Relaxed structures from a DFT study of an O vacancy near the interface of Al2O3 on Al0.25Ga0.75N(0001)

They can include metastable forms and reference structures, such as a clean host or a free molecule. Learned potentials proposed many of the starting structures, and made any amorphous part.

A periodic cell (Al142Ga112H8N150O157), relaxed in HSE06:
569
Lattice="11.037 11.47 0 -11.92 11.47 0 -0.3357 -0.4538 23.5157" pbc="T T T"
N -8.423 12.354 0.012
N 3.064 12.366 0.041
N -6.337 14.653 0.041
N 5.14 14.653 0.043
N 2.537 3.997 0.123
N -0.518 4.79 0.136
N -3.622 5.494 0.088
N 0.806 10.063 0.099
N 2.101 15.464 0.108
N -0.959 16.257 0.134
N -4.07 16.963 0.068
N 0.362 21.558 0.059
N 0.364 1.68 0.211
N 4.715 6.295 0.209
N -4.552 8.599 0.182
N 6.922 8.595 0.189
N -0.076 13.14 0.224
N -3.194 13.868 0.163
N 8.298 13.867 0.178
N 4.273 17.765 0.203
N 1.738 7.078 0.297
N -7.525 9.328 0.251
N 3.95 9.338 0.253
N -2.36 10.92 0.344
N 9.119 10.918 0.33
N -5.381 11.634 0.323
N 6.099 11.64 0.332
N 1.298 18.55 0.282
N -1.877 19.308 0.322
N -1.436 7.836 0.35
Al -6.74 12.93 0.727
Ga -9.729 13.646 0.727
Ga 1.656 13.637 0.712
Ga -1.377 14.405 0.728
Ga -4.555 15.183 0.692
Ga 6.923 15.19 0.706
Ga -0.988 3.003 0.775
Ga 1.233 5.249 0.821
Ga -1.898 5.996 0.833
Ga -4.935 6.771 0.782
Ga -8.908 10.622 0.755
Ga 2.56 10.627 0.776
Ga -0.504 11.415 0.798
Al 4.736 12.934 0.755
Ga -7.592 15.934 0.771
Ga 3.87 15.939 0.773
Ga 0.788 16.716 0.808
Ga -2.339 17.455 0.814
Ga -5.372 18.231 0.781
Al 3.047 19.046 0.848
Ga -0.959 22.806 0.81
Al 3.491 7.576 0.854
Ga 0.351 8.344 0.892
Ga -2.806 9.105 0.909
Ga 8.673 9.087 0.899
Al -5.809 9.838 0.863
Al 5.67 9.839 0.869
Al -3.628 12.192 0.889
Al 7.851 12.185 0.895
Ga -0.085 19.818 0.85
N -0.961 2.969 2.723
N 4.313 4.491 2.729
N -4.957 6.799 2.737
N 6.522 6.8 2.736
N 3.398 7.562 2.739
N -5.822 9.89 2.749
N -8.929 10.668 2.718
N 2.552 10.67 2.73
N -6.752 12.865 2.672
N 4.736 12.867 2.685
N -9.767 13.638 2.703
N 1.729 13.648 2.723
N -1.417 14.449 2.722
N -4.528 15.198 2.691
N 6.955 15.195 2.697
N 3.877 15.964 2.728
N 2.956 19.031 2.734
N 1.241 5.298 2.771
N -1.867 6.008 2.782
N 0.392 8.297 2.82
N -2.759 9.085 2.825
N 8.724 9.09 2.816
N 5.659 9.892 2.753
N -0.535 11.352 2.774
N 10.949 11.37 2.753
N -3.682 12.152 2.768
N 7.803 12.151 2.77
N 0.801 16.772 2.76
N -2.31 17.486 2.767
N -0.05 19.777 2.792
Ga -7.612 9.366 3.347
Al -5.418 11.654 3.337
Al 6.063 11.653 3.346
Al -8.477 12.399 3.336
Al 2.999 12.408 3.343
Ga -0.078 13.167 3.32
Ga -6.282 14.664 3.32
Ga 5.194 14.668 3.33
Ga 2.108 15.442 3.349
Ga 0.368 1.694 3.361
Ga 2.551 3.972 3.35
Ga -0.527 4.745 3.395
Ga -3.651 5.504 3.365
Ga 4.753 6.284 3.353
Al 1.685 7.04 3.387
Ga -1.416 7.806 3.395
Ga -4.529 8.579 3.409
Ga 6.953 8.578 3.406
Ga 3.866 9.368 3.353
Ga 0.802 10.118 3.405
Ga -2.313 10.889 3.395
Ga 9.165 10.886 3.396
Ga -3.182 13.949 3.35
Ga 8.294 13.945 3.363
Ga -0.973 16.21 3.376
Ga -4.089 16.971 3.357
Ga 4.31 17.755 3.353
Al 1.239 18.512 3.373
Ga -1.852 19.274 3.382
Ga 0.368 21.583 3.397
N -5.405 11.646 5.239
N 6.081 11.649 5.245
N 0.311 1.72 5.318
N -2.698 2.477 5.321
N 2.542 3.973 5.303
N -3.672 5.543 5.319
N -6.686 6.314 5.312
N 4.793 6.313 5.311
N 1.667 7.03 5.283
N -1.447 7.835 5.343
N -7.643 9.386 5.298
N 3.841 9.384 5.302
N -10.655 10.127 5.343
N 9.172 10.839 5.349
N -8.519 12.365 5.254
N 2.967 12.365 5.262
N -0.13 13.191 5.305
N -3.145 13.945 5.316
N -6.28 14.683 5.279
N 5.202 14.686 5.286
N 2.103 15.451 5.305
N -0.994 16.18 5.342
N -4.112 17.015 5.312
N 1.222 18.507 5.274
N -1.887 19.31 5.334
N -0.552 4.705 5.352
N -4.496 8.559 5.36
N 6.988 8.562 5.357
N 0.828 10.121 5.351
N -2.313 10.835 5.351
Ga 2.096 2.19 5.947
Ga -4.067 3.733 5.924
Ga 4.318 4.505 5.891
Ga -1.878 6.024 5.927
Al -4.953 6.805 5.915
Al 6.529 6.806 5.909
Ga -8.052 7.581 5.915
Ga 3.429 7.581 5.918
Ga 0.346 8.325 5.937
Al -2.749 9.084 5.931
Al 8.733 9.085 5.931
Ga -5.851 9.867 5.911
Ga 5.632 9.868 5.913
Al -8.929 10.63 5.923
Al 2.552 10.63 5.922
Ga -0.532 11.392 5.947
Ga -3.639 12.149 5.917
Ga 7.844 12.15 5.927
Ga -6.747 12.898 5.896
Ga 4.733 12.9 5.902
Ga 1.649 13.661 5.933
Al -1.417 14.425 5.932
Ga -4.508 15.203 5.912
Ga 3.875 15.978 5.894
Ga 0.778 16.724 5.946
Ga -2.317 17.496 5.916
Ga -0.096 19.797 5.934
Ga -0.089 -0.082 5.963
Al -0.976 2.956 5.952
Ga 1.223 5.25 5.956
N 4.265 4.497 7.833
N -4.952 6.804 7.804
N 6.529 6.81 7.797
N -2.733 9.092 7.827
N 8.75 9.102 7.828
N -8.915 10.607 7.825
N 2.569 10.606 7.821
N -6.766 12.916 7.849
N -1.427 14.375 7.85
N 3.827 15.967 7.835
N -0.059 -0.049 7.921
N 2.055 2.227 7.926
N -0.983 2.904 7.863
N -4.045 3.701 7.877
N 1.248 5.224 7.933
N -1.866 6.009 7.868
N -8.049 7.621 7.871
N 3.43 7.622 7.871
N 0.345 8.31 7.885
N -5.899 9.874 7.859
N 5.584 9.879 7.861
N -0.501 11.417 7.909
N -3.643 12.174 7.877
N 7.842 12.178 7.886
N 4.72 12.919 7.854
N 1.615 13.699 7.919
N -4.489 15.174 7.867
N 0.806 16.699 7.925
N -2.308 17.486 7.859
N -0.096 19.788 7.884
Ga -6.727 6.296 8.421
Ga 4.756 6.299 8.414
Ga -4.524 8.618 8.437
Ga 6.958 8.621 8.436
Al -3.178 13.918 8.444
Ga -6.298 14.705 8.433
Ga 5.181 14.709 8.444
Al 0.328 1.691 8.544
Al -2.733 2.451 8.464
Al 2.57 3.969 8.48
Ga -0.577 4.718 8.507
Ga -3.642 5.524 8.472
Ga 1.677 7.052 8.507
Ga -1.424 7.792 8.502
Al -7.626 9.378 8.467
Al 3.856 9.38 8.465
Ga -10.672 10.096 8.534
Ga 0.809 10.093 8.518
Ga -2.288 10.883 8.48
Ga 9.193 10.889 8.497
Ga -5.425 11.661 8.493
Ga 6.059 11.664 8.499
Ga -8.527 12.391 8.508
Ga 2.954 12.392 8.496
Al -0.116 13.158 8.524
Al 2.126 15.442 8.471
Ga -1.019 16.19 8.49
Ga -4.083 16.996 8.462
Ga 1.233 18.524 8.503
Ga -1.866 19.265 8.5
N -2.709 2.475 10.349
N -6.72 6.274 10.346
N 4.765 6.28 10.336
N -3.158 13.938 10.328
N 2.648 3.979 10.392
N -3.675 5.539 10.423
N -4.551 8.697 10.373
N 6.933 8.704 10.372
N -7.632 9.413 10.366
N 3.853 9.416 10.363
N -2.27 10.875 10.425
N 9.212 10.89 10.444
N -6.325 14.74 10.371
N 5.153 14.745 10.384
N 2.201 15.455 10.385
N -4.117 17.011 10.412
N -1.864 19.235 10.448
N 0.299 1.687 10.498
N -0.612 4.7 10.479
N 1.691 7.025 10.483
N -1.421 7.758 10.45
N -10.633 10.048 10.501
N 0.854 10.039 10.48
N -5.469 11.673 10.454
N 6.019 11.68 10.461
N -8.556 12.361 10.479
N 2.928 12.36 10.466
N -0.146 13.149 10.479
N -1.056 16.172 10.461
N 1.244 18.501 10.48
Ga -4.082 3.719 10.924
Ga 1.227 5.196 10.887
Ga -4.524 15.188 10.902
Ga 0.779 16.673 10.878
Al -1.028 2.934 11.047
Al 4.379 4.562 10.982
Ga -4.984 6.868 10.958
Ga 6.499 6.873 10.958
Ga -7.993 7.599 10.97
Ga 3.492 7.601 10.965
Ga -2.74 9.104 10.987
Ga 8.744 9.114 10.99
Al -5.894 9.91 10.989
Al 5.589 9.915 10.987
Ga -3.644 12.15 11.034
Ga -6.799 12.983 11.021
Ga 4.681 12.983 11.02
Ga 1.642 13.695 11.027
Al -1.477 14.402 11.009
Al 3.927 16.028 10.999
Ga 2.083 2.228 11.065
Ga 0.337 8.257 11.138
Al -8.931 10.602 11.109
Al 2.549 10.603 11.096
Ga -0.508 11.272 11.148
Ga 7.838 12.161 11.058
Ga -0.109 19.731 11.141
Ga -1.947 6.014 11.175
Ga -11.983 11.291 11.181
Ga -2.391 17.487 11.165
H -3.606 12.144 12.567
H 7.873 12.188 12.598
O 1.135 4.965 12.715
O -4.899 7.344 12.726
O 6.587 7.37 12.722
O -6.161 9.912 12.732
O 5.315 9.935 12.729
O -4.597 14.852 12.738
O 0.674 16.463 12.712
O -7.617 7.487 12.776
O 3.875 7.498 12.77
O -2.43 8.938 12.809
O -7.18 13.489 12.844
O 4.3 13.474 12.847
O -1.53 14.459 12.834
O 6.879 14.839 12.759
O -7.188 16.234 12.751
O 4.253 16.209 12.785
O -2.858 20.453 12.814
O -1.083 2.969 12.877
O -0.248 10.652 12.931
O -8.896 10.789 12.906
O 2.572 10.801 12.897
O 1.457 13.896 12.948
O 1.879 2.411 12.994
O -2.49 6.109 13.016
O 0.224 7.847 13.038
O -2.934 17.608 12.998
O -0.212 19.361 13.041
O -0.689 22.21 12.991
Al -3.773 19.146 13.548
Al -3.342 7.639 13.553
Al 5.238 14.836 13.644
Al -6.235 14.857 13.624
Al 0.083 14.981 13.581
Al 0.512 3.536 13.666
Al -6.168 8.301 13.695
Al 5.313 8.32 13.691
Al -3.174 14.353 13.727
Al -2.736 2.855 13.759
Al 4.003 6.054 13.782
Al 0.83 6.349 13.773
Al -7.328 10.742 13.844
Al 4.144 10.762 13.836
Al 3.537 17.524 13.801
Al 0.382 17.852 13.776
Al -0.923 9.168 13.916
Al -1.354 20.679 13.941
Al -8.588 13.616 13.985
Al 2.881 13.603 13.971
Al 1.099 11.139 14.143
Al -10.343 11.156 14.188
O -3.281 12.757 14.537
O -0.376 5.363 14.605
O 2.415 6.142 14.621
O 8.239 12.755 14.634
O -0.838 16.941 14.631
O 6.952 8.583 14.75
O 1.955 17.633 14.652
Al -2.15 5.713 14.804
O -4.519 8.559 14.756
O -6.374 11.873 14.825
O 5.073 11.888 14.842
O -0.092 12.325 14.846
O -7.765 14.98 14.849
Al -2.61 17.211 14.788
O -6.383 6.783 14.915
O 5.092 6.8 14.917
O -7.238 9.311 14.877
O 4.237 9.333 14.866
O 3.706 14.915 14.902
O -1.899 7.607 15
O -8.809 12.139 14.994
O 2.63 12.153 14.995
O -2.892 15.45 15.034
O -2.373 19.115 14.987
O 0.446 0.812 15.068
O -2.463 3.965 15.058
O 0.713 9.642 15.101
O -2.015 10.193 15.071
O 9.474 10.217 15.113
Al -1.811 11.92 15.144
O -5.229 14.398 15.083
O 6.256 14.382 15.093
O 0.299 21.124 15.124
Al 9.728 11.934 15.259
O 0.367 14.871 15.309
O 0.847 3.362 15.404
Al -4.875 12.57 15.422
Al 6.589 12.554 15.445
O -4.413 17.332 15.533
O -3.962 5.857 15.565
Al -3.469 9.546 15.826
Al 8.008 9.552 15.831
Al -4.981 7.244 16.01
Al 6.505 7.257 16.002
Al -3.979 4.138 16.192
Al -4.411 15.616 16.181
Al -0.11 4.761 16.33
Al -0.579 16.24 16.302
Al 2.387 6.322 16.387
O -4.179 11.03 16.388
O 7.257 11.01 16.41
Al -7.385 12.214 16.368
Al 4.033 12.245 16.383
Al 0.033 13.42 16.351
Al 1.908 17.809 16.425
Al 4.027 9.041 16.548
Al 0.556 1.94 16.564
Al -7.453 9.023 16.567
O -1.673 12.801 16.637
Al -7.551 15.309 16.59
Al 3.896 15.287 16.637
O -8.972 8.094 16.728
O 2.542 8.073 16.675
Al 0.972 8.992 16.702
O -1.164 1.301 16.781
O -1.721 5.703 16.832
O 0.756 6.187 16.832
O -2.196 17.19 16.824
Al 0.54 20.581 16.772
Al -1.857 7.484 16.931
O 0.31 17.584 16.923
Al -2.298 18.966 16.912
O -3.503 8.2 16.994
O -5.739 12.81 17.041
O 5.7 12.804 17.047
O -3.955 19.662 16.982
O -8.089 13.719 17.146
O -6.174 7.935 17.229
O 5.305 7.968 17.224
O -5.982 15.882 17.237
O 3.27 5.09 17.283
O -0.69 8.796 17.314
O -7.499 10.655 17.311
O 3.912 10.67 17.326
O 3.39 13.716 17.299
O 5.486 15.86 17.255
O 2.834 16.58 17.303
O -1.121 20.255 17.299
O 0.985 12.587 17.526
O -0.625 14.873 17.493
O -0.191 3.428 17.558
O -2.982 3.71 17.677
O -3.411 15.163 17.655
Al -4.701 11.774 17.924
Al 6.717 11.757 17.934
Al -2.265 13.849 17.906
Al -1.867 2.387 17.959
O -10.412 12.796 18.009
O 1.539 9.706 18.29
O -9.908 9.802 18.354
Al -2.843 16.713 18.542
Al -2.381 5.244 18.566
O -3.349 12.558 18.64
Al 1.097 11.375 18.672
O 8.044 12.573 18.651
Al -8.64 13.699 18.828
O -1.741 7.107 18.875
Al 5.063 7.59 18.94
O -2.201 18.631 18.873
Al -6.395 7.587 18.959
Al -1.126 9.224 19.011
Al 3.013 13.753 19.045
Al -1.656 20.658 18.989
O -5.516 10.706 19.077
O 5.868 10.724 19.101
Al -10.398 11.375 19.101
Al -6.026 16.019 19.056
Al 5.495 16.032 19.064
O 2.112 3.584 19.225
Al 2.937 5.206 19.245
O 8.668 10.029 19.222
O -2.692 10.051 19.223
Al -7.35 10.574 19.221
Al 4.044 10.556 19.217
O 1.707 15.005 19.199
Al 2.485 16.698 19.233
O -1.077 22.379 19.191
Al 0.284 3.353 19.342
O -6.806 5.91 19.309
O 4.647 5.927 19.292
O -7.722 8.736 19.263
O 3.723 8.729 19.267
Al -0.149 14.885 19.293
O 1.682 6.545 19.36
O -0.459 10.933 19.41
O -1.264 13.516 19.413
O -1.265 16.338 19.415
O 1.258 18.033 19.373
O -0.924 2.06 19.48
O -0.828 4.834 19.509
Al 1.937 8.338 19.523
O 2.719 11.938 19.468
O -8.502 11.988 19.472
O -7.134 14.675 19.535
Al 1.513 19.842 19.524
O -3.921 5.125 19.596
Al -1.992 11.885 19.607
Al 9.404 11.854 19.565
O 4.48 14.645 19.618
O -4.386 16.592 19.568
Al -0.19 6.55 19.713
Al -4.292 9.608 19.704
Al 7.09 9.624 19.735
Al -0.628 18.047 19.678
O -4.956 8.031 19.798
O 6.476 8.034 19.814
O 0.131 8.396 19.992
O -0.31 19.897 19.958
O -10.325 11.119 21.013
O 0.551 3.52 21.226
O 3.048 5.04 21.177
O -7.471 10.531 21.189
O 3.939 10.562 21.167
O -5.191 13.5 21.218
O 0.118 15.076 21.167
O 2.636 16.48 21.154
O -9.418 8.593 21.343
O 2.049 8.634 21.333
O -2.635 12.006 21.283
O 8.865 11.992 21.299
O 6.3 13.439 21.277
O 2.961 13.652 21.338
H 1.175 11.059 21.394
O -8.509 13.671 21.425
Al -6.687 14.332 21.431
O -6.127 16.162 21.417
O -1.127 17.739 21.437
O -2.533 3.76 21.497
Al -3.868 5.049 21.546
O -0.666 6.278 21.477
O -4.192 9.67 21.477
O 7.22 9.685 21.504
Al -8.726 11.841 21.542
Al 4.858 14.344 21.511
O -2.969 15.239 21.467
O 5.38 16.163 21.463
Al -4.324 16.511 21.515
O -3.461 6.842 21.617
O -6.644 7.56 21.583
O 4.809 7.568 21.599
Al 2.745 11.855 21.646
O -3.915 18.315 21.603
O -1.905 20.656 21.613
Al 0.038 20.983 21.623
Al -0.877 4.452 21.74
O -1.446 9.177 21.652
Al 0.438 9.407 21.715
Al 2.247 3.551 21.755
Al -4.843 8.007 21.751
Al 6.62 7.995 21.761
Al -3.578 13.51 21.794
Al 7.92 13.498 21.802
Al 1.785 15.028 21.752
Al -1.321 15.926 21.76
Al 4.467 5.816 21.86
Al -7.798 8.924 21.901
Al 3.672 8.936 21.911
Al 4.036 17.285 21.853
Al -1.86 7.442 22.046
Al -2.707 10.417 22.049
Al 8.747 10.387 22.027
Al -2.299 18.918 22.011
H 0.017 1.208 22.708
H 1.36 6.636 22.795
H -5.683 11.162 22.815
H 5.805 11.178 22.825
H 0.931 18.118 22.779
